Relaxed structures: F-43m AlP(100) on P21/c Bi2O3(10-1)

4 cells of AlP(100) on 1 of Bi2O3(10-1), with [01-1] along [101]; the film is strained by +4.3% and −3.0% in the plane and −0.6% along its normal. The learned potential PET-MAD placed the film on the substrate, for up to three pairs of terminations. DFT then relaxed up to 6 Å on each side of the interface, with the rest of the substrate held and the rest of the film rigid, and the same atoms of each slab alone.

The interface (28 Al, 28 Bi, 42 O and 28 P atoms), relaxed in r2SCAN+rVV10:
126
Lattice="7.495 0 0 0 8.0576 0 0 0 50.4" pbc="T T F"
O 7.407 3.695 6.728
Bi 5.25 4.451 6.847
Bi 0.958 5.331 7.431
O 3.081 4.641 7.647
O 6.172 6.117 7.756
O 5.322 3.447 8.665
O 2.1 1.764 8.814
Bi 7.366 2.294 8.877
O 0.859 4.277 9.272
Bi 2.692 7.829 9.377
O 4.935 0.303 9.519
Bi 3.198 3.637 9.547
Bi 5.94 6.569 9.966
O 0.506 7.623 10.191
O 3.741 5.732 10.45
O 7.144 2.383 11.078
O 2.878 0.344 11.422
Bi 4.772 1.503 11.63
Bi 0.093 4.375 12.047
O 5.903 7.82 12.105
Bi 0.613 0.349 12.197
O 2.3 3.798 12.154
Bi 3.442 5.536 12.626
O 5.35 4.414 12.878
O 1.083 6.437 13.098
O 4.515 1.62 13.849
O 0.249 3.644 14.069
Bi 2.156 2.522 14.321
Bi 5.028 7.688 14.744
O 3.281 4.286 14.774
O 7.239 0.257 14.863
Bi 5.492 3.659 14.893
Bi 0.869 6.55 15.316
O 2.776 7.673 15.568
O 6.005 5.649 15.788
O 1.942 2.409 16.539
O 5.17 0.385 16.759
Bi 7.078 1.507 17.011
Bi 2.455 4.399 17.433
O 0.707 7.8 17.464
Bi 2.918 0.37 17.583
O 4.665 3.772 17.553
Bi 5.79 5.536 18.005
O 0.203 4.414 18.258
O 3.431 6.437 18.478
O 6.863 1.62 19.228
O 2.597 3.644 19.448
Bi 4.504 2.522 19.701
O 5.609 4.273 20.134
Bi 7.421 7.72 20.102
O 2.115 0.252 20.234
Bi 0.331 3.664 20.299
Bi 3.21 6.502 20.678
O 0.979 5.691 21.07
O 5.233 7.518 21.053
O 4.431 2.306 21.989
O 0.042 0.362 22.179
Bi 1.951 1.428 22.497
O 6.992 4.021 22.66
Bi 4.854 4.35 22.787
O 3.062 7.72 22.755
Bi 5.216 0.236 22.994
Bi 0.627 5.774 23.243
O 2.493 4.864 23.898
O 5.82 6.302 24.102
O 1.895 1.441 24.642
O 4.982 3.796 24.868
Bi 6.701 2.205 25.376
O 7.439 4.193 25.407
Al 5.972 5.23 25.517
Bi 2.442 4.707 26.014
Al 2.539 1.83 26.168
P 4.607 1.808 27.24
P 4.543 5.836 27.282
P 0.506 6.049 27.279
P 0.709 1.95 27.58
Al 4.511 3.84 28.634
Al 4.551 7.874 28.587
Al 0.655 4.074 28.709
Al 0.788 7.907 28.702
P 2.609 3.912 30.042
P 6.317 3.883 30.13
P 2.694 7.926 30.061
P 6.375 7.886 30.081
Al 6.371 1.845 31.388
Al 2.628 1.89 31.364
Al 2.639 5.91 31.372
Al 6.359 5.903 31.4
P 0.751 1.874 32.802
P 4.499 1.874 32.802
P 0.751 5.903 32.802
P 4.499 5.903 32.802
Al 0.752 3.888 34.105
Al 4.499 3.888 34.105
Al 0.752 7.917 34.105
Al 4.499 7.917 34.105
P 2.625 3.888 35.519
P 6.372 3.888 35.519
P 2.625 7.917 35.519
P 6.372 7.917 35.519
Al 2.625 1.874 36.821
Al 6.373 1.874 36.821
Al 2.625 5.903 36.821
Al 6.373 5.903 36.821
P 0.751 1.874 38.235
P 4.499 1.874 38.235
P 0.751 5.903 38.235
P 4.499 5.903 38.235
Al 0.75 3.887 39.519
Al 4.496 3.889 39.547
Al 0.749 7.918 39.547
Al 4.498 7.916 39.519
P 6.392 3.888 40.948
P 2.644 7.917 40.948
P 2.604 3.888 40.953
P 6.352 7.917 40.953
Al 2.627 1.872 42.28
Al 6.378 1.876 42.28
Al 2.631 5.905 42.28
Al 6.375 5.901 42.28
Al 0.761 3.892 43.433
Al 4.509 7.921 43.433
P 0.755 1.708 43.715
P 4.503 2.049 43.714
P 4.503 5.737 43.715
P 0.755 6.078 43.714

The strained slab of F-43m AlP(100) alone (28 Al and 28 P atoms), relaxed in r2SCAN+rVV10:
56
Lattice="7.495 0 0 0 8.0576 0 0 0 30.24" pbc="T T F"
Al 2.634 1.844 6.809
Al 6.381 5.873 6.807
P 0.448 1.845 6.927
P 4.82 1.846 6.925
P 1.072 5.874 6.924
P 4.195 5.874 6.926
Al 0.759 3.861 8.298
Al 4.507 3.86 8.298
Al 0.759 7.888 8.298
Al 4.507 7.889 8.298
P 2.633 3.848 9.733
P 6.381 3.871 9.733
P 2.633 7.9 9.733
P 6.38 7.877 9.733
Al 2.633 1.845 11.041
Al 6.381 1.845 11.027
Al 2.633 5.874 11.027
Al 6.381 5.874 11.04
P 0.759 1.842 12.451
P 4.507 1.842 12.451
P 0.759 5.87 12.451
P 4.507 5.87 12.451
Al 0.76 3.856 13.754
Al 4.507 3.856 13.754
Al 0.76 7.885 13.754
Al 4.507 7.885 13.754
P 2.633 3.856 15.168
P 6.381 3.856 15.168
P 2.633 7.885 15.168
P 6.381 7.885 15.168
Al 2.634 1.842 16.47
Al 6.381 1.842 16.47
Al 2.634 5.871 16.47
Al 6.381 5.871 16.47
P 0.759 1.842 17.884
P 4.507 1.842 17.884
P 0.759 5.87 17.884
P 4.507 5.87 17.884
Al 0.759 3.855 19.169
Al 4.504 3.857 19.196
Al 0.757 7.886 19.196
Al 4.506 7.884 19.169
P 2.612 3.856 20.602
P 6.4 3.856 20.597
P 2.652 7.884 20.597
P 6.36 7.885 20.602
Al 2.636 1.84 21.929
Al 6.387 1.844 21.929
Al 2.639 5.872 21.929
Al 6.383 5.869 21.929
Al 0.769 3.86 23.082
Al 4.517 7.889 23.082
P 0.764 1.676 23.364
P 4.511 2.017 23.362
P 4.511 5.705 23.364
P 0.764 6.046 23.362

The interface (28 Al, 28 Bi, 42 O and 28 P atoms), relaxed in r2SCAN+rVV10:
126
Lattice="7.495 0 0 0 8.0576 0 0 0 53.76" pbc="T T F"
O 7.407 3.695 7.41
Bi 5.25 4.451 7.529
Bi 0.958 5.331 8.113
O 3.081 4.641 8.329
O 6.172 6.117 8.438
O 5.322 3.447 9.346
O 2.1 1.764 9.496
Bi 7.366 2.294 9.558
O 0.859 4.277 9.954
Bi 2.692 7.829 10.059
O 4.935 0.303 10.201
Bi 3.198 3.637 10.229
Bi 5.94 6.569 10.648
O 0.506 7.623 10.873
O 3.741 5.732 11.132
O 7.144 2.383 11.76
O 2.878 0.344 12.104
Bi 4.772 1.503 12.312
Bi 0.093 4.375 12.729
O 2.3 3.798 12.836
O 5.903 7.82 12.787
Bi 0.613 0.349 12.878
Bi 3.442 5.536 13.308
O 5.35 4.414 13.56
O 1.083 6.437 13.78
O 4.515 1.62 14.531
O 0.249 3.644 14.751
Bi 2.156 2.522 15.003
Bi 5.028 7.688 15.426
O 7.239 0.257 15.545
O 3.281 4.286 15.456
Bi 5.492 3.659 15.575
Bi 0.869 6.55 15.998
O 2.776 7.673 16.25
O 6.005 5.649 16.47
O 1.942 2.409 17.221
O 5.17 0.385 17.441
Bi 7.078 1.507 17.693
Bi 2.455 4.399 18.115
O 0.707 7.8 18.145
O 4.665 3.772 18.235
Bi 2.918 0.37 18.265
Bi 5.79 5.536 18.687
O 0.203 4.414 18.94
O 3.431 6.437 19.16
O 6.863 1.62 19.91
O 2.597 3.644 20.13
Bi 4.504 2.522 20.383
Bi 7.328 7.716 20.804
O 2.05 0.267 20.929
O 5.642 4.274 20.878
Bi 0.362 3.696 20.965
Bi 3.213 6.575 21.375
O 5.053 7.808 21.541
O 0.841 5.679 21.915
O 4.281 2.32 22.541
O 7.462 0.451 22.796
Bi 1.982 1.449 23.037
Bi 4.724 4.354 23.44
O 3.023 7.727 23.473
Bi 5.258 0.214 23.628
O 7.025 3.802 23.848
O 5.914 6.287 23.897
Bi 0.601 5.773 24.088
O 2.435 4.327 24.26
O 1.591 1.639 25.315
O 4.779 3.319 25.352
Bi 6.854 2.642 25.654
Bi 2.844 3.855 26.276
P 1.603 0.401 26.467
O 0.268 4.281 26.668
P 4.19 6.129 26.891
Al 3.499 0.012 28.067
Al 0.25 1.083 28.41
Al 0.215 3.797 28.396
Al 4.1 4.99 28.832
P 5.637 0.409 29.415
P 1.969 0.284 29.831
P 2.08 4.358 29.769
P 5.993 4.397 29.889
Al 5.756 2.283 30.985
Al 5.803 6.549 30.966
Al 2.082 2.317 31.068
Al 1.982 6.371 31.11
P 0.154 2.334 32.425
P 3.928 6.402 32.43
P 3.941 2.357 32.477
P 0.11 6.407 32.481
Al 0.163 0.348 33.756
Al 3.911 0.348 33.756
Al 0.163 4.377 33.756
Al 3.911 4.377 33.756
P 2.036 0.347 35.17
P 5.784 0.347 35.17
P 2.036 4.376 35.17
P 5.784 4.376 35.17
Al 2.037 2.362 36.473
Al 5.784 2.362 36.473
Al 2.037 6.391 36.473
Al 5.784 6.391 36.473
P 0.163 2.362 37.886
P 3.91 2.362 37.886
P 0.163 6.391 37.886
P 3.91 6.391 37.886
Al 0.163 0.348 39.189
Al 3.911 0.348 39.189
Al 0.163 4.377 39.189
Al 3.911 4.377 39.189
P 2.036 0.346 40.612
P 5.784 0.347 40.586
P 2.036 4.376 40.586
P 5.783 4.375 40.612
Al 5.784 2.336 41.894
Al 2.036 2.387 41.891
Al 2.037 6.364 41.894
Al 5.783 6.415 41.891
P 0.164 2.365 43.316
P 3.908 2.366 43.313
P 0.16 6.395 43.313
P 3.911 6.394 43.316
Al 0.617 0.347 44.533
Al 3.456 0.352 44.529
Al 4.364 4.376 44.533
Al 7.203 4.38 44.529
P 2.038 0.328 46.239
P 5.786 4.357 46.239

The strained slab of F-43m AlP(100) alone (28 Al and 28 P atoms), relaxed in r2SCAN+rVV10:
56
Lattice="7.495 0 0 0 8.0576 0 0 0 33.6" pbc="T T F"
P 0.19 2.336 7.051
P 3.938 6.365 7.052
Al 0.219 0.867 8.697
Al 0.219 3.805 8.698
Al 3.966 4.896 8.697
Al 3.967 7.834 8.699
P 2.093 0.324 10.015
P 5.841 0.318 10.015
P 2.094 4.347 10.015
P 5.841 4.352 10.015
Al 2.121 2.335 11.339
Al 5.814 2.335 11.335
Al 2.066 6.364 11.335
Al 5.868 6.364 11.339
P 0.219 2.334 12.739
P 3.966 6.363 12.739
P 3.968 2.333 12.771
P 0.221 6.362 12.771
Al 0.221 0.319 14.055
Al 3.969 0.319 14.055
Al 0.221 4.348 14.055
Al 3.969 4.348 14.055
P 2.095 0.319 15.468
P 5.842 0.319 15.468
P 2.095 4.347 15.468
P 5.842 4.347 15.468
Al 2.095 2.333 16.771
Al 5.843 2.333 16.771
Al 2.095 6.362 16.771
Al 5.843 6.362 16.771
P 0.221 2.333 18.184
P 3.969 2.333 18.184
P 0.221 6.362 18.184
P 3.969 6.362 18.184
Al 0.221 0.319 19.487
Al 3.969 0.319 19.487
Al 0.221 4.348 19.487
Al 3.969 4.348 19.487
P 2.094 0.317 20.911
P 5.842 0.318 20.884
P 2.095 4.347 20.884
P 5.842 4.346 20.911
Al 5.843 2.307 22.192
Al 2.094 2.358 22.189
Al 2.095 6.335 22.192
Al 5.841 6.386 22.189
P 0.222 2.336 23.614
P 3.966 2.337 23.612
P 0.219 6.366 23.612
P 3.97 6.365 23.614
Al 0.675 0.318 24.832
Al 3.514 0.323 24.828
Al 4.423 4.347 24.832
Al 7.262 4.351 24.828
P 2.097 0.299 26.538
P 5.844 4.328 26.538
